Relaxed surfaces of Ti4Ru7As6 (Im-3m)

Miller indices refer to the conventional cell with roughly a = 8.0 Å. A slab's termination, or an adsorbate's site, needn't be the most stable one. Unless it was free, the lattice is the bulk crystal's, which may come from another functional.

A (321) slab (30 As, 35 Ru and 20 Ti atoms), relaxed in r2SCAN with the first 33 atoms held:
85
Lattice="6.8994 0 0 -2.2998 17.2102 0 0 0 26.1526" pbc="T T F"
Ti 3.45 1.844 11.205
Ti -1.15 10.449 11.205
As 0.871 6.444 11.463
As 6.028 0.68 11.608
Ru 1.15 8.912 11.737
Ru -1.15 13.215 11.737
As 3.728 4.535 12.124
Ru 5.75 3.073 12.27
Ti 3.45 7.376 12.27
Ru 1.15 11.678 12.27
Ti -1.15 15.981 12.27
Ru 2.3 15.981 12.27
As 3.171 10.216 12.415
Ru 1.15 1.537 12.802
Ru 5.75 5.839 12.802
As 0.871 14.072 12.931
As -0.871 8.307 13.076
Ti 1.15 4.303 13.334
Ti 3.45 12.908 13.334
As 3.171 0.298 13.592
As -0.871 11.743 13.738
Ru 3.45 2.766 13.867
Ru 1.15 7.068 13.867
As 3.728 15.599 14.254
Ti 5.75 1.229 14.399
Ru 3.45 5.532 14.399
Ti 1.15 9.834 14.399
Ru 4.6 9.834 14.399
Ru -1.15 14.137 14.399
As 5.471 4.07 14.544
Ru 1.15 12.6 14.931
Ru -1.15 16.903 14.931
As 3.171 7.925 15.06
As 1.416 13.114 7.119
As -1.222 16.826 7.896
Ru 1.121 15.372 8.184
Ru 0.2 11.207 8.303
Ti 3.151 11.423 8.266
As 5.542 9.35 8.646
Ru 3.233 13.892 8.608
Ru 3.421 0.844 8.769
As 3.686 3.29 8.798
As -1.519 12.699 9.08
Ti 3.231 16.649 9.234
As 3.654 6.873 9.423
Ti 1.051 8.186 9.351
Ru 5.592 2.124 9.696
Ru -1.204 15.081 9.672
Ti 0.96 13.3 9.766
Ru 3.523 9.224 10.109
As 1.498 10.653 10.088
Ru 1.127 0.585 10.197
Ru 2.421 4.942 10.299
Ti 5.406 4.909 10.282
As 0.788 16.286 10.384
Ru 5.796 7.632 10.512
As 0.812 3.078 10.628
Ru 3.501 12.008 10.649
As 3.707 14.445 11.003
As 1.444 2.322 15.238
As 3.199 11.409 15.622
Ti 0.969 15.296 15.746
Ti 5.922 6.358 15.758
As 1.564 5.459 15.941
Ru 3.409 13.859 15.952
Ru 3.414 0.949 16.09
As -0.815 9.424 16.227
Ru 3.345 16.692 16.375
Ti 3.862 3.73 16.454
Ru -0.158 3.76 16.465
Ru 1.176 7.968 16.548
Ti -1.079 12.593 16.669
As -1.575 15.161 16.937
Ru 1.173 10.708 16.956
Ti 1.098 0.604 17.085
Ru 3.563 6.49 17.111
As 5.425 1.712 17.322
As 1.45 13.225 17.434
Ti 3.378 9.362 17.457
Ru 5.723 7.701 17.942
Ru 3.748 11.826 17.896
As 5.38 5.175 18.238
Ti 0.872 6.359 18.27
Ru -1.2 10.354 18.315
As 1.07 9.011 18.923
